Relaxed surfaces of KBiS2 (R-3m)

Miller indices refer to the conventional cell with roughly a = 4.1 Å, c = 21.9 Å. A slab's termination, or an adsorbate's site, needn't be the most stable one. Unless it was free, the lattice is the bulk crystal's, which may come from another functional.

A (10-14) slab (5 Bi, 5 K and 10 S atoms), relaxed in r2SCAN+rVV10:
20
Lattice="4.104 0 0 0 8.7422 0 0 0 27.79" pbc="T T F"
K 2.052 2.949 7.782
S 0 5.396 7.865
S 0 0.586 8.142
Bi 2.052 7.209 8.078
S 2.052 7.258 10.683
Bi 0 0.595 10.817
K 0 4.86 10.911
S 2.052 2.477 11.013
S 0 0.482 13.783
Bi 2.052 2.444 13.895
K 2.052 6.816 13.895
S 0 4.407 14.007
S 2.052 2.412 16.777
K 0 0.029 16.879
Bi 0 4.294 16.973
S 2.052 6.373 17.107
S 0 4.303 19.648
Bi 2.052 6.422 19.712
S 0 8.235 19.925
K 2.052 1.94 20.008

A (10-11) slab (8 Bi, 8 K and 16 S atoms), relaxed in r2SCAN+rVV10:
32
Lattice="7.719 0 0 2.182 7.9127 0 0 0 29.5954" pbc="T T F"
Bi 5.267 4.978 8.068
S 6.064 2.684 8.674
S 7.193 6.43 8.77
K 7.683 0.093 9.249
K 8.787 3.883 9.567
S 3.772 5.392 10.137
S 2.675 1.362 10.48
Bi 4.862 2.768 11.254
Bi 6.04 6.985 11.272
S 6.083 0.469 12.003
S 7.17 4.395 12.277
K 2.179 5.821 12.967
K 1.066 1.8 13.105
S 3.819 3.237 13.836
S 4.895 7.132 13.906
Bi 6.059 4.714 14.663
Bi 4.933 0.769 14.932
S 8.279 6.264 15.689
S 7.173 2.246 15.759
K 2.207 3.683 16.491
K 3.276 7.575 16.629
S 3.822 1.088 17.318
S 4.909 5.014 17.592
Bi 6.13 2.715 18.341
Bi 7.134 6.411 18.323
S 8.317 4.122 19.116
S 7.22 0.091 19.458
K 2.205 1.601 20.028
K 3.31 5.391 20.346
S 5.981 6.966 20.826
S 4.928 2.799 20.921
Bi 5.725 0.506 21.527

A (10-17) slab (14 Bi, 14 K and 28 S atoms), relaxed in r2SCAN+rVV10:
56
Lattice="8.208 0 0 -2.052 11.079 0 0 0 32.0572" pbc="T T F"
K 6.154 10.765 7.718
S -0.01 8.792 8.63
S 4.119 8.783 8.632
Bi 2.038 6.739 9.147
Bi 6.146 6.826 9.16
S 0.023 4.942 9.446
S 4.083 4.97 9.448
K 2.083 2.696 10.166
K 6.127 2.72 10.163
S -0.006 0.398 10.77
S 4.11 0.39 10.875
Bi 0.006 9.6 11.153
Bi 4.097 9.603 11.157
S 2.044 7.562 11.625
S 6.16 7.557 11.652
K 0.003 5.3 12.538
K 4.099 5.306 12.529
S 2.053 3.041 13.295
S 6.154 3.044 13.292
Bi 0.001 1.097 13.719
Bi 4.105 1.067 13.677
S -0.004 10.276 14.094
S 4.107 10.276 14.096
K 2.055 7.998 14.825
K 6.152 7.999 14.833
S 4.103 5.703 15.637
S 0.001 5.733 15.676
Bi 2.077 3.771 16.03
Bi 6.131 3.773 16.027
S -0.001 1.811 16.381
S 4.105 1.841 16.42
K 0.004 10.625 17.225
K 4.101 10.625 17.232
S 2.049 8.347 17.961
S 6.16 8.347 17.963
Bi -0.001 6.447 18.338
Bi 4.103 6.477 18.38
S 2.054 4.5 18.765
S 6.155 4.503 18.763
K -0.003 2.244 19.52
K 4.109 2.239 19.529
S -0.004 11.066 20.405
S 4.112 11.061 20.432
Bi 2.059 9.02 20.9
Bi 6.15 9.023 20.904
S 4.098 7.154 21.182
S 0.006 7.146 21.287
K 2.081 4.824 21.894
K 6.125 4.848 21.892
S -0.023 2.602 22.611
S 4.125 2.574 22.609
Bi 2.062 0.718 22.898
Bi 6.17 0.805 22.91
S 2.037 9.84 23.425
S 6.166 9.831 23.427
K 0.002 7.858 24.339
